Relaxed structures: TiCu6GeSe8

One point defect at a time was put into TiCu6GeSe8: Se vacancy (next to 3 Cu and 1 Ti); Cu-on-Se antisite (next to 3 Cu and 1 Ge). The perfect cell has 32 atoms. Its lattice was held, and the atoms relaxed.

TiCu6GeSe8 (I-4m2), relaxed in PBEsol:
{"group": "I-4m2", "cell": {"a": 7.776, "c": 10.996}, "sites": [["Cu", "4e", 0, 0, 0.2499], ["Cu", "8g", 0.2498, 0.2498, 0], ["Ge", "2d", 0, 0.5, 0.75], ["Se", "8i", 0, 0.2447, 0.6222], ["Se", "8i", 0, 0.247, 0.1236], ["Ti", "2c", 0, 0.5, 0.25]]}

A neutral Se vacancy (next to 3 Cu and 1 Ti) in TiCu6GeSe8 (I-4m2), 32-atom cell, relaxed in PBEsol:
31
Lattice="0 5.4982 5.4982 0 5.4982 -5.4982 -10.9957 0 0" pbc="T T T"
Se -7.108 4.417 -4.129
Ge -8.283 2.822 -2.676
Cu -5.597 5.633 -2.729
Ti -2.686 2.916 -2.582
Cu -0.521 5.043 -2.324
Se -4.309 4.207 -1.292
Se -1.454 6.884 -1.268
Se -9.584 4.276 -1.222
Se -6.724 7.012 -1.174
Se -7.108 1.37 -1.081
Cu -0.521 3.175 -0.456
Cu -10.852 8.228 -0.138
Cu -2.67 0.052 0.052
Cu -5.597 2.769 0.135
Cu -8.158 5.627 0.129
Cu -2.935 5.582 0.084
Cu -5.505 8.527 0.235
Se -1.308 9.534 1.255
Se -4.137 1.353 1.353
Se -1.454 4.23 1.386
Se -9.637 6.907 1.409
Se -6.724 4.324 1.514
Se -4.151 7.049 1.551
Ti -7.77 2.371 2.371
Cu -10.852 5.36 2.73
Ge -2.818 2.776 2.776
Cu -5.505 5.734 3.028
Se -9.52 3.563 3.563
Se -1.308 6.753 4.036
Se -4.115 4.232 4.232
Cu -7.385 4.368 4.368

A neutral Cu-on-Se antisite (next to 3 Cu and 1 Ge) in TiCu6GeSe8 (I-4m2), 32-atom cell, relaxed in PBEsol:
32
Lattice="0 5.4982 5.4982 0 5.4982 -5.4982 -10.9957 0 0" pbc="T T T"
Se -1.375 4.195 -4.058
Ge -8.223 2.766 -2.732
Ti -2.783 2.78 -2.718
Cu -10.973 5.562 -2.685
Cu -5.587 5.328 -2.64
Se -6.824 6.872 -1.382
Se -1.365 6.938 -1.364
Se -1.375 1.44 -1.303
Se -9.635 4.174 -1.324
Se -4.047 4.224 -1.274
Cu -5.587 2.858 -0.171
Cu -8.207 5.515 0.017
Cu -5.456 8.236 -0.002
Cu -10.973 2.813 0.064
Cu -2.625 5.586 0.088
Cu -0.031 8.296 0.057
Cu -4.249 1.217 1.217
Se -9.634 1.343 1.343
Se -6.829 9.657 1.285
Se -6.824 4.116 1.374
Se -1.365 4.134 1.44
Se -9.647 6.86 1.362
Se -4.133 6.868 1.37
Ge -2.9 2.578 2.578
Ti -8.251 2.738 2.738
Cu -5.456 5.496 2.738
Cu -0.031 5.555 2.798
Se -9.665 4.116 4.116
Se -4.139 4.093 4.093
Se -6.829 6.783 4.159
Cu -2.624 5.337 5.337
Cu -8.289 5.471 5.471
